Relaxed structures from a DFT study of SiH2(NEt2)2 adsorbed on bare α-quartz SiO2(0001), closed by siloxane bridges

They can include metastable forms and reference structures, such as a clean host or a free molecule. Learned potentials proposed many of the starting structures, and made any amorphous part.

A slab (C8H36N2O77Si36), relaxed in r2SCAN+rVV10 with the first 56 atoms held:
159
Lattice="12.8783 0 0 -6.4392 11.153 0 0 0 32" pbc="T T F"
O 4.898 0.035 5
H 0.004 0.703 5.009
O 0.299 1.628 5
H 8.283 2.296 5.009
O 8.578 3.221 5
H 3.683 3.89 5.009
O 3.978 4.815 5
H -0.916 5.483 5.009
O -0.621 6.408 5
H 7.363 7.076 5.009
O 7.658 8.001 5
H 2.764 8.669 5.009
O 3.058 9.595 5
H -1.836 10.263 5.009
H 6.634 0.006 5.192
H 2.035 1.599 5.192
H 10.314 3.192 5.192
H 5.714 4.786 5.192
H 1.115 6.379 5.192
H -3.485 7.972 5.192
H 4.794 9.565 5.192
O 7.541 0.274 5.441
O 2.942 1.867 5.441
O -1.658 3.46 5.441
O 6.621 5.053 5.441
O 2.022 6.647 5.441
O -2.578 8.24 5.441
O 5.701 9.833 5.441
Si 4.106 0.968 6.098
Si -0.493 2.562 6.098
Si 7.786 4.155 6.098
Si 3.187 5.748 6.098
Si -1.413 7.341 6.098
Si 6.866 8.935 6.098
Si 2.267 10.528 6.098
O 9.677 0.513 6.697
O 5.077 2.107 6.697
O 0.478 3.7 6.697
O 8.757 5.293 6.697
O 4.157 6.887 6.697
O -0.442 8.48 6.697
O -5.042 10.073 6.697
O -0.869 1.538 7.291
O 7.41 3.131 7.291
O 2.81 4.724 7.291
O -1.789 6.317 7.291
O 6.49 7.911 7.291
O 1.891 9.504 7.291
O -2.709 11.097 7.291
Si 10.744 0.739 7.89
Si 6.144 2.333 7.89
Si 1.545 3.926 7.89
Si -3.054 5.519 7.89
Si 5.224 7.113 7.89
Si 0.625 8.706 7.89
Si -3.974 10.299 7.89
O 6.541 0.88 8.459
O 1.952 2.475 8.456
O 10.222 4.064 8.453
O 5.624 5.662 8.46
O 1.024 7.253 8.457
O -3.574 8.847 8.459
O 4.71 10.44 8.453
O 10.154 1.573 9.135
O 5.555 3.169 9.134
O 0.949 4.759 9.132
O -3.642 6.353 9.135
O 4.63 7.948 9.132
O 0.033 9.54 9.133
O -4.563 11.136 9.133
Si 1.865 1.483 9.718
Si 10.141 3.075 9.716
Si 5.542 4.668 9.722
Si 0.938 6.259 9.717
Si -3.655 7.854 9.72
Si 4.622 9.449 9.715
Si 0.018 11.04 9.719
O 7.701 0.242 10.689
O 0.552 1.596 10.663
O 3.108 1.835 10.691
O 8.829 3.182 10.666
O -1.494 3.436 10.684
O 4.231 4.772 10.673
O 6.785 5.022 10.694
O -0.372 6.367 10.669
O 2.184 6.606 10.686
O 7.91 7.956 10.67
O -2.413 8.209 10.692
O 3.304 9.562 10.655
O 5.863 9.797 10.689
O -1.292 11.144 10.672
Si 7.83 0.317 12.303
Si 0.508 1.432 12.288
Si 3.231 1.911 12.307
Si 8.788 3.027 12.29
Si -1.364 3.505 12.298
Si 4.188 4.619 12.298
Si 6.912 5.098 12.309
Si -0.411 6.214 12.294
Si 2.314 6.691 12.3
Si 7.866 7.804 12.295
Si -2.288 8.284 12.308
Si 3.266 9.401 12.279
Si 5.994 9.876 12.305
Si -1.334 10.992 12.297
O 8.862 1.475 12.701
O 4.261 3.068 12.713
O -0.334 4.661 12.706
O 7.944 6.253 12.712
O 3.353 7.848 12.682
O -1.257 9.441 12.713
O -5.846 11.032 12.688
O -0.843 2.084 12.843
O 6.514 8.454 12.849
O 3.76 0.496 12.859
O 6.378 0.596 12.938
O 1.776 2.192 12.934
O 7.442 3.681 12.858
O 10.06 3.784 12.931
O 2.843 5.278 12.86
O 5.459 5.376 12.942
O -1.757 6.868 12.858
O 0.861 6.974 12.932
O -3.743 8.563 12.937
O 1.923 10.054 12.853
O 4.535 10.161 12.922
H 10.211 0.419 14.882
H 10.417 2.139 15.083
H 4.911 8.191 15.23
H 6.261 10.072 15.246
H 2.925 6.745 15.347
H 2.401 8.442 15.409
H -0.749 3.472 15.476
C 10.269 1.206 15.638
H 8.125 1.51 15.734
H 0.716 2.536 15.788
C 2.952 7.661 15.941
C 4.396 8.078 16.188
C -0.116 3.059 16.264
C 8.953 1.265 16.405
N 11.432 0.953 16.483
Si 5.683 10.541 16.535
H 4.913 7.263 16.716
H 0.284 3.898 16.836
H 8.742 0.303 16.875
H 2.423 7.454 16.873
N 4.518 9.338 16.909
H 8.98 2.028 17.187
C -0.898 2.111 17.17
H -6.103 10.678 17.543
H 11.17 2.665 17.662
H -0.24 1.756 17.968
H 2.776 9.294 18.095
C 3.861 9.406 18.211
H 4.013 10.417 18.602
H 4.168 7.364 18.901
C 4.375 8.386 19.221
H 5.454 8.487 19.355
H 3.891 8.533 20.189

A slab (C8H36N2O77Si36), relaxed in r2SCAN+rVV10 with the first 56 atoms held:
159
Lattice="12.8783 0 0 -6.4392 11.153 0 0 0 32" pbc="T T F"
O 4.898 0.035 5
H 0.004 0.703 5.009
O 0.299 1.628 5
H 8.283 2.296 5.009
O 8.578 3.221 5
H 3.683 3.89 5.009
O 3.978 4.815 5
H -0.916 5.483 5.009
O -0.621 6.408 5
H 7.363 7.076 5.009
O 7.658 8.001 5
H 2.764 8.669 5.009
O 3.058 9.595 5
H -1.836 10.263 5.009
H 6.634 0.006 5.192
H 2.035 1.599 5.192
H 10.314 3.192 5.192
H 5.714 4.786 5.192
H 1.115 6.379 5.192
H -3.485 7.972 5.192
H 4.794 9.565 5.192
O 7.541 0.274 5.441
O 2.942 1.867 5.441
O -1.658 3.46 5.441
O 6.621 5.053 5.441
O 2.022 6.647 5.441
O -2.578 8.24 5.441
O 5.701 9.833 5.441
Si 4.106 0.968 6.098
Si -0.493 2.562 6.098
Si 7.786 4.155 6.098
Si 3.187 5.748 6.098
Si -1.413 7.341 6.098
Si 6.866 8.935 6.098
Si 2.267 10.528 6.098
O 9.677 0.513 6.697
O 5.077 2.107 6.697
O 0.478 3.7 6.697
O 8.757 5.293 6.697
O 4.157 6.887 6.697
O -0.442 8.48 6.697
O -5.042 10.073 6.697
O -0.869 1.538 7.291
O 7.41 3.131 7.291
O 2.81 4.724 7.291
O -1.789 6.317 7.291
O 6.49 7.911 7.291
O 1.891 9.504 7.291
O -2.709 11.097 7.291
Si 10.744 0.739 7.89
Si 6.144 2.333 7.89
Si 1.545 3.926 7.89
Si -3.054 5.519 7.89
Si 5.224 7.113 7.89
Si 0.625 8.706 7.89
Si -3.974 10.299 7.89
O 6.542 0.88 8.458
O 1.944 2.474 8.458
O 10.227 4.066 8.454
O 5.62 5.657 8.45
O 1.023 7.254 8.459
O -3.572 8.847 8.456
O 4.699 10.436 8.452
O 10.159 1.573 9.136
O 5.554 3.167 9.134
O 0.956 4.762 9.135
O -3.641 6.353 9.135
O 4.637 7.946 9.137
O 0.032 9.541 9.133
O -4.565 11.134 9.134
Si 1.86 1.481 9.719
Si 10.144 3.075 9.716
Si 5.538 4.669 9.714
Si 0.941 6.261 9.721
Si -3.655 7.855 9.718
Si 4.619 9.448 9.716
Si 0.019 11.04 9.719
O 7.702 0.239 10.689
O 0.547 1.588 10.668
O 3.103 1.836 10.691
O 8.828 3.18 10.659
O -1.496 3.434 10.691
O 4.224 4.771 10.663
O 6.782 5.033 10.68
O -0.371 6.363 10.672
O 2.182 6.621 10.693
O 7.909 7.96 10.663
O -2.414 8.211 10.691
O 3.308 9.547 10.668
O 5.864 9.815 10.681
O -1.292 11.145 10.671
Si 7.829 0.316 12.303
Si 0.504 1.437 12.294
Si 3.228 1.912 12.306
Si 8.78 3.023 12.283
Si -1.375 3.506 12.307
Si 4.182 4.619 12.288
Si 6.908 5.099 12.295
Si -0.417 6.213 12.297
Si 2.307 6.692 12.309
Si 7.864 7.806 12.287
Si -2.292 8.287 12.307
Si 3.265 9.399 12.293
Si 5.99 9.884 12.296
Si -1.335 10.994 12.296
O 8.862 1.473 12.701
O 4.261 3.069 12.708
O -0.345 4.663 12.717
O 7.941 6.253 12.702
O 3.341 7.848 12.714
O -1.26 9.443 12.712
O -5.858 11.038 12.709
O 7.425 3.672 12.829
O 6.513 8.463 12.836
O 3.757 0.497 12.857
O 6.376 0.599 12.935
O -0.845 2.09 12.855
O 1.774 2.195 12.934
O 10.046 3.786 12.931
O 2.836 5.274 12.852
O 5.454 5.38 12.924
O -1.765 6.869 12.855
O 0.854 6.971 12.94
O -3.748 8.566 12.933
O 1.918 10.053 12.855
O 4.536 10.16 12.929
H 5.016 7.244 14.767
H 8.554 4.914 15.061
H -3.165 6.715 15.278
H 8.42 2.452 15.418
H 4.091 5.13 15.371
H 6.658 7.264 15.374
H 6.924 4.438 15.494
H 5.727 9.546 15.487
H 2.821 7.274 15.649
C 5.609 7.386 15.675
C 7.946 4.52 15.883
H 1.891 5.876 16.186
C 5.413 8.797 16.219
C 8.45 3.133 16.272
C -3.226 7.135 16.284
H -3.939 7.963 16.261
C 4.031 5.614 16.359
C 2.777 6.48 16.397
H -2.242 7.537 16.535
H 4.368 8.981 16.473
H 9.48 3.171 16.631
N 5.263 6.335 16.63
N 7.936 5.471 16.985
H 7.831 2.711 17.066
H 3.94 4.811 17.095
H 6.006 8.945 17.124
C 9.218 6.084 17.302
H -2.888 5.309 17.384
H 2.657 6.946 17.377
Si 6.452 5.836 17.763
H -3.734 6.544 18.291
H 5.814 4.681 18.453
H 6.829 6.878 18.758

A slab (C8H36N2O77Si36), relaxed in r2SCAN+rVV10 with the first 56 atoms held:
159
Lattice="12.8783 0 0 -6.4392 11.153 0 0 0 32" pbc="T T F"
O 4.898 0.035 5
H 0.004 0.703 5.009
O 0.299 1.628 5
H 8.283 2.296 5.009
O 8.578 3.221 5
H 3.683 3.89 5.009
O 3.978 4.815 5
H -0.916 5.483 5.009
O -0.621 6.408 5
H 7.363 7.076 5.009
O 7.658 8.001 5
H 2.764 8.669 5.009
O 3.058 9.595 5
H -1.836 10.263 5.009
H 6.634 0.006 5.192
H 2.035 1.599 5.192
H 10.314 3.192 5.192
H 5.714 4.786 5.192
H 1.115 6.379 5.192
H -3.485 7.972 5.192
H 4.794 9.565 5.192
O 7.541 0.274 5.441
O 2.942 1.867 5.441
O -1.658 3.46 5.441
O 6.621 5.053 5.441
O 2.022 6.647 5.441
O -2.578 8.24 5.441
O 5.701 9.833 5.441
Si 4.106 0.968 6.098
Si -0.493 2.562 6.098
Si 7.786 4.155 6.098
Si 3.187 5.748 6.098
Si -1.413 7.341 6.098
Si 6.866 8.935 6.098
Si 2.267 10.528 6.098
O 9.677 0.513 6.697
O 5.077 2.107 6.697
O 0.478 3.7 6.697
O 8.757 5.293 6.697
O 4.157 6.887 6.697
O -0.442 8.48 6.697
O -5.042 10.073 6.697
O -0.869 1.538 7.291
O 7.41 3.131 7.291
O 2.81 4.724 7.291
O -1.789 6.317 7.291
O 6.49 7.911 7.291
O 1.891 9.504 7.291
O -2.709 11.097 7.291
Si 10.744 0.739 7.89
Si 6.144 2.333 7.89
Si 1.545 3.926 7.89
Si -3.054 5.519 7.89
Si 5.224 7.113 7.89
Si 0.625 8.706 7.89
Si -3.974 10.299 7.89
O 6.544 0.88 8.453
O 1.944 2.474 8.46
O 10.228 4.068 8.459
O 5.622 5.662 8.462
O 1.024 7.254 8.46
O -3.579 8.846 8.459
O 4.711 10.441 8.455
O 10.155 1.575 9.134
O 5.556 3.169 9.135
O 0.951 4.761 9.132
O -3.652 6.352 9.131
O 4.634 7.949 9.133
O 0.033 9.541 9.133
O -4.564 11.135 9.134
Si 1.862 1.481 9.721
Si 10.143 3.075 9.72
Si 5.542 4.668 9.723
Si 0.94 6.26 9.72
Si -3.664 7.851 9.718
Si 4.625 9.449 9.716
Si 0.022 11.042 9.716
O 7.703 0.246 10.686
O 0.55 1.584 10.673
O 3.104 1.837 10.692
O 8.83 3.186 10.668
O -1.492 3.427 10.693
O 4.231 4.772 10.676
O 6.784 5.024 10.696
O -0.371 6.366 10.671
O 2.184 6.608 10.691
O 7.905 7.956 10.672
O -2.418 8.199 10.686
O 3.31 9.559 10.659
O 5.867 9.8 10.69
O -1.294 11.151 10.661
Si 7.832 0.318 12.302
Si 0.507 1.432 12.298
Si 3.232 1.91 12.307
Si 8.789 3.025 12.293
Si -1.367 3.505 12.308
Si 4.188 4.618 12.301
Si 6.912 5.096 12.312
Si -0.411 6.214 12.296
Si 2.314 6.69 12.306
Si 7.865 7.806 12.297
Si -2.288 8.283 12.3
Si 3.264 9.4 12.283
Si 5.989 9.878 12.306
Si -1.331 10.994 12.285
O 8.869 1.472 12.696
O 4.263 3.066 12.713
O -0.336 4.663 12.712
O 7.941 6.255 12.716
O 3.351 7.848 12.693
O -1.252 9.439 12.688
O -5.859 11.033 12.713
O 1.908 10.043 12.837
O 3.761 0.491 12.855
O 6.377 0.602 12.926
O -0.838 2.09 12.86
O 1.779 2.187 12.941
O 7.442 3.679 12.858
O 10.057 3.785 12.936
O 2.842 5.276 12.863
O 5.459 5.373 12.946
O -1.757 6.871 12.861
O 0.86 6.974 12.935
O 6.518 8.463 12.861
O -3.74 8.565 12.934
O 4.532 10.159 12.929
H 0.197 9.706 15.095
H 4.799 1.651 15.233
H -1.287 10.623 15.243
H 9.063 0.22 15.263
H 3.562 6.902 15.401
H 1.943 7.632 15.408
H 6.253 2.61 15.495
H 3.742 9.374 15.454
C -0.473 10.174 15.825
C 5.401 2.145 15.997
C 2.855 7.489 15.992
H -1.616 8.366 16.171
H 4.789 2.932 16.445
C 3.467 8.836 16.365
N 6.69 0.072 16.531
Si 8.401 0.041 16.586
C -1.04 9.098 16.744
H 2.599 6.901 16.875
H 4.406 8.67 16.91
C 5.874 1.156 17.058
N 2.573 9.69 17.133
H -0.232 8.575 17.257
H 8.736 1.186 17.482
H -1.702 9.529 17.497
H 5.004 0.736 17.581
H 6.459 1.688 17.813
H 1.934 8.228 18.508
C 2.284 9.268 18.498
H 1.44 9.865 18.86
H 4.307 8.799 19.154
C 3.463 9.422 19.453
H 3.799 10.46 19.478
H 3.177 9.127 20.465

The free adsorbate (C8H22N2Si), relaxed in r2SCAN+rVV10:
33
C8H22N2Si
Si 1.293 -0.15 -0.337
H 1.807 -0.6 -1.661
H 2.422 0.018 0.624
C 1.961 3.465 -0.57
C 1.109 2.565 0.319
N 0.57 1.4 -0.366
C -0.59 1.643 -1.216
C -1.902 1.71 -0.442
H 2.832 2.919 -0.938
H 1.399 3.823 -1.433
H 2.312 4.339 -0.015
H 1.712 2.219 1.162
H 0.285 3.147 0.75
H -0.445 2.567 -1.788
H -0.654 0.838 -1.957
H -1.87 2.487 0.324
H -2.098 0.756 0.049
H -2.737 1.934 -1.11
C -1.433 -2.949 -0.972
C 0.017 -2.624 -0.633
N 0.175 -1.376 0.099
C -0.475 -1.3 1.402
C 0.041 -2.313 2.417
H -1.894 -2.124 -1.52
H -2.029 -3.135 -0.078
H -1.483 -3.847 -1.591
H 0.454 -3.466 -0.079
H 0.593 -2.538 -1.556
H -0.323 -0.286 1.786
H -1.562 -1.414 1.292
H -0.17 -3.338 2.106
H 1.121 -2.214 2.545
H -0.437 -2.159 3.386
